Relaxed crystal structures

Sr2YAlO5 (P4/mmm), relaxed in r2SCAN:
{"group": "P4/mmm", "cell": {"a": 5.203, "c": 8.751}, "sites": [["Sr", "2e", 0, 0.5, 0.5], ["Sr", "2g", 0, 0, 0.2082], ["Y", "2h", 0.5, 0.5, 0.1889], ["Al", "2f", 0, 0.5, 0], ["O", "1b", 0, 0, 0.5], ["O", "1d", 0.5, 0.5, 0.5], ["O", "4i", 0, 0.5, 0.2239], ["O", "4j", 0.2616, 0.2616, 0]]}

Sr2YAlO5 (Pbcm), relaxed in r2SCAN:
{"group": "Pbcm", "cell": {"a": 6.719, "b": 6.634, "c": 10.906}, "sites": [["Sr", "4c", 0.2527, 0.25, 0], ["Sr", "4d", 0.4283, 0.9184, 0.25], ["Y", "4d", 0.0713, 0.5612, 0.25], ["Al", "4c", 0.7681, 0.25, 0], ["O", "4d", 0.229, 0.2404, 0.25], ["O", "8e", 0.9106, 0.3836, 0.1074], ["O", "8e", 0.6349, 0.0981, 0.1021]]}

Sr2YAlO5 (P21/m), relaxed in r2SCAN:
{"group": "P2_1/m", "cell": {"a": 7.136, "b": 5.952, "c": 6.957, "beta": 116.69}, "sites": [["Sr", "2e", 0.0932, 0.25, 0.3681], ["Sr", "2e", 0.645, 0.25, 0.8169], ["Y", "2e", 0.1643, 0.25, 0.9094], ["Al", "2e", 0.6542, 0.25, 0.3396], ["O", "2a", 0, 0, 0], ["O", "4f", 0.2966, 0.9924, 0.7741], ["O", "2e", 0.3944, 0.25, 0.2982], ["O", "2e", 0.8535, 0.25, 0.6046]]}

Sr2YAlO5 (P21/c), relaxed in r2SCAN:
{"group": "P2_1/c", "cell": {"a": 7.352, "b": 5.839, "c": 14.049, "beta": 119.15}, "sites": [["Sr", "4e", 0.1046, 0.2595, 0.1266], ["Sr", "4e", 0.3455, 0.7427, 0.8171], ["Y", "4e", 0.1688, 0.2346, 0.3838], ["Al", "4e", 0.3354, 0.7204, 0.5767], ["O", "4e", 0.0256, 0.5211, 0.2694], ["O", "4e", 0.1372, 0.7141, 0.1101], ["O", "4e", 0.2711, 0.6125, 0.961], ["O", "4e", 0.3142, 0.0771, 0.0453], ["O", "4e", 0.4109, 0.222, 0.3162]]}

Sr2YAlO5 (Pnma), relaxed in r2SCAN:
{"group": "Pnma", "cell": {"a": 5.896, "b": 15.082, "c": 6.109}, "sites": [["Sr", "8d", 0.5231, 0.1219, 0.0214], ["Y", "4a", 0, 0, 0], ["Al", "4c", 0.9811, 0.25, 0.9241], ["O", "8d", 0.1849, 0.9851, 0.3113], ["O", "8d", -0.0262, 0.1518, 0.0761], ["O", "4c", 0.7202, 0.25, 0.7615]]}

Sr2YAlO5 (P21/c), relaxed in r2SCAN:
{"group": "P2_1/c", "cell": {"a": 14.762, "b": 5.831, "c": 14.298, "beta": 120.74}, "sites": [["Sr", "4e", 0.0482, 0.2493, 0.4196], ["Sr", "4e", 0.1744, 0.7347, 0.3721], ["Sr", "4e", 0.672, 0.7622, 0.3579], ["Sr", "4e", 0.5982, 0.2786, 0.1766], ["Y", "4e", 0.089, 0.2228, 0.204], ["Y", "4e", 0.4462, 0.7432, 0.1127], ["Al", "4e", 0.1663, 0.7194, 0.0954], ["Al", "4e", 0.3402, 0.2184, 0.9246], ["O", "4e", 0.0083, 0.5007, 0.2427], ["O", "4e", 0.1504, 0.421, 0.1097], ["O", "4e", 0.1519, 0.8703, 0.1936], ["O", "4e", 0.0657, 0.6913, 0.4638], ["O", "4e", 0.2897, 0.7617, 0.1083], ["O", "4e", 0.5003, 0.0233, 0.2339], ["O", "4e", 0.3613, 0.9192, 0.9503], ["O", "4e", 0.4144, 0.3892, 0.04], ["O", "4e", 0.6227, 0.7088, 0.1698], ["O", "4e", 0.2057, 0.258, 0.8871]]}

Sr2YAlO5 (Pbcn), relaxed in r2SCAN:
{"group": "Pbcn", "cell": {"a": 5.751, "b": 14.817, "c": 12.918}, "sites": [["Sr", "8d", 0.2582, 0.242, 0.3264], ["Sr", "8d", 0.2505, 0.1166, 0.0831], ["Y", "8d", 0.228, 0.0105, 0.3217], ["Al", "8d", 0.2115, 0.3762, 0.0871], ["O", "4c", 0, 0.1247, 0.25], ["O", "4c", 0.5, 0.0953, 0.25], ["O", "8d", 0.2682, 0.3894, 0.9531], ["O", "8d", 0.3068, 0.2717, 0.1356], ["O", "8d", 0.9026, 0.3891, 0.1041], ["O", "8d", 0.3528, 0.4639, 0.1548]]}

Sr2YAlO5 (P21), relaxed in r2SCAN:
{"group": "P2_1", "cell": {"a": 7.326, "b": 5.786, "c": 7.12, "beta": 117.59}, "sites": [["Sr", "2a", 0.1128, 0.2595, 0.3501], ["Sr", "2a", 0.3382, 0.7544, 0.1928], ["Y", "2a", 0.1615, 0.2458, 0.8939], ["Al", "2a", 0.3352, 0.7213, 0.6788], ["O", "2a", 0.014, 0.5228, 0.9873], ["O", "2a", 0.314, 0.4222, 0.722], ["O", "2a", 0.255, 0.8944, 0.8301], ["O", "2a", 0.4065, 0.2817, 0.2593], ["O", "2a", 0.149, 0.7661, 0.4113]]}

Sr2YAlO5 (P42/mnm), relaxed in r2SCAN:
{"group": "P4_2/mnm", "cell": {"a": 11.971, "c": 7.563}, "sites": [["Sr", "4e", 0, 0, 0.254], ["Sr", "4d", 0, 0.5, 0.25], ["Sr", "8j", 0.2267, 0.2267, 0.2464], ["Y", "8i", 0.2454, -0.0128, 0], ["Al", "8i", 0.4858, 0.2139, 0], ["O", "4f", 0.093, 0.093, 0], ["O", "4g", 0.1811, 0.8189, 0], ["O", "8i", 0.3526, 0.1475, 0], ["O", "8i", 0.4133, 0.8966, 0], ["O", "16k", 0.5068, 0.285, 0.2001]]}

Sr2YAlO5 (Ima2), relaxed in r2SCAN:
{"group": "Ima2", "cell": {"a": 10.928, "b": 6.682, "c": 6.668}, "sites": [["Sr", "4a", 0, 0, 0], ["Sr", "4b", 0.25, 0.8264, 0.3338], ["Y", "4b", 0.25, 0.1758, 0.7008], ["Al", "4a", 0, 0, 0.5043], ["O", "4b", 0.25, 0.0314, 0.0124], ["O", "8c", 0.4031, 0.1551, 0.3597], ["O", "8c", 0.3887, 0.8854, 0.6522]]}

Sr2YAlO5 (P21/c), relaxed in r2SCAN+rVV10:
{"group": "P2_1/c", "cell": {"a": 7.3, "b": 5.817, "c": 13.967, "beta": 118.9}, "sites": [["Sr", "4e", 0.1021, 0.2596, 0.1252], ["Sr", "4e", 0.3463, 0.743, 0.8146], ["Y", "4e", 0.1722, 0.2344, 0.3841], ["Al", "4e", 0.3355, 0.7202, 0.5763], ["O", "4e", 0.0257, 0.5201, 0.2689], ["O", "4e", 0.1323, 0.7139, 0.1071], ["O", "4e", 0.2755, 0.6135, 0.9607], ["O", "4e", 0.316, 0.0779, 0.0457], ["O", "4e", 0.4129, 0.2218, 0.3137]]}

Sr2YAlO5 (Pbcm), relaxed in r2SCAN+rVV10:
{"group": "Pbcm", "cell": {"a": 6.684, "b": 6.607, "c": 10.883}, "sites": [["Sr", "4c", 0.254, 0.25, 0], ["Sr", "4d", 0.4274, 0.9181, 0.25], ["Y", "4d", 0.0721, 0.5629, 0.25], ["Al", "4c", 0.7677, 0.25, 0], ["O", "4d", 0.2293, 0.2411, 0.25], ["O", "8e", 0.9106, 0.3844, 0.1074], ["O", "8e", 0.6334, 0.0982, 0.1022]]}

Sr2LaAlO5 (P21/c), relaxed in r2SCAN:
{"group": "P2_1/c", "cell": {"a": 7.281, "b": 5.946, "c": 14.552, "beta": 119.87}, "sites": [["Sr", "4e", 0.0991, 0.255, 0.1349], ["Sr", "4e", 0.3302, 0.7493, 0.7996], ["La", "4e", 0.2168, 0.2288, 0.4043], ["Al", "4e", 0.3285, 0.7212, 0.5803], ["O", "4e", 0.0245, 0.4904, 0.267], ["O", "4e", 0.1176, 0.6878, 0.098], ["O", "4e", 0.3036, 0.6639, 0.963], ["O", "4e", 0.3238, 0.0759, 0.0679], ["O", "4e", 0.4281, 0.1955, 0.3098]]}

Sr2LaAlO5 (Pbcm), relaxed in r2SCAN:
{"group": "Pbcm", "cell": {"a": 6.835, "b": 6.836, "c": 11.106}, "sites": [["Sr", "4c", 0.2609, 0.25, 0], ["Sr", "4d", 0.4293, 0.9242, 0.25], ["La", "4d", 0.0746, 0.568, 0.25], ["Al", "4c", 0.7552, 0.25, 0], ["O", "4d", 0.2372, 0.2465, 0.25], ["O", "8e", 0.8981, 0.3845, 0.1028], ["O", "8e", 0.6193, 0.1045, 0.0996]]}

Sr2YAlO5 (Fmmm), relaxed in r2SCAN:
{"group": "Fmmm", "cell": {"a": 9.318, "b": 9.504, "c": 10.885}, "sites": [["Sr", "8f", 0.25, 0.25, 0.25], ["Sr", "8h", 0, 0.3258, 0], ["Y", "8g", 0.1807, 0, 0], ["Al", "8i", 0, 0, 0.2525], ["O", "8e", 0.25, 0.25, 0], ["O", "16m", 0, 0.1347, 0.1439], ["O", "16n", 0.1481, 0, 0.3539]]}

Sr2YAlO5 (P21/c), relaxed in r2SCAN:
{"group": "P2_1/c", "cell": {"a": 6.956, "b": 10.199, "c": 9.7, "beta": 132.71}, "sites": [["Sr", "4e", 0.009, 0.1991, 0.0002], ["Sr", "4e", 0.4884, 0.7133, 0.999], ["Y", "4e", 0.069, 0.5081, 0.2301], ["Al", "4e", 0.4878, 0.5004, 0.7459], ["O", "4e", 0.0447, 0.2009, 0.7547], ["O", "4e", 0.2321, 0.0875, 0.566], ["O", "4e", 0.2565, 0.0138, 0.2664], ["O", "4e", 0.3341, 0.5747, 0.5298], ["O", "4e", 0.3797, 0.6518, 0.2393]]}

Sr2YAlO5 (C2/m), relaxed in r2SCAN+rVV10:
{"group": "C2/m", "cell": {"a": 13.088, "b": 3.665, "c": 11.169, "beta": 119.51}, "sites": [["Sr", "4i", 0.1119, 0, 0.4517], ["Sr", "4i", 0.3473, 0, 0.8149], ["Y", "4i", 0.1143, 0, 0.8933], ["Al", "4i", 0.3782, 0, 0.3183], ["O", "2a", 0, 0, 0], ["O", "2d", 0, 0.5, 0.5], ["O", "4i", 0.1206, 0, 0.6936], ["O", "4i", 0.2559, 0, 0.3646], ["O", "4i", 0.2636, 0, 0.1094], ["O", "4i", 0.4947, 0, 0.2403]]}

Sr2YAlO5 (C2/m), relaxed in r2SCAN:
{"group": "C2/m", "cell": {"a": 13.123, "b": 3.676, "c": 11.199, "beta": 119.46}, "sites": [["Sr", "4i", 0.1119, 0, 0.4519], ["Sr", "4i", 0.3471, 0, 0.8144], ["Y", "4i", 0.1145, 0, 0.8934], ["Al", "4i", 0.3784, 0, 0.3182], ["O", "2a", 0, 0, 0], ["O", "2d", 0, 0.5, 0.5], ["O", "4i", 0.1206, 0, 0.6937], ["O", "4i", 0.2563, 0, 0.3646], ["O", "4i", 0.2635, 0, 0.1093], ["O", "4i", 0.4942, 0, 0.24]]}
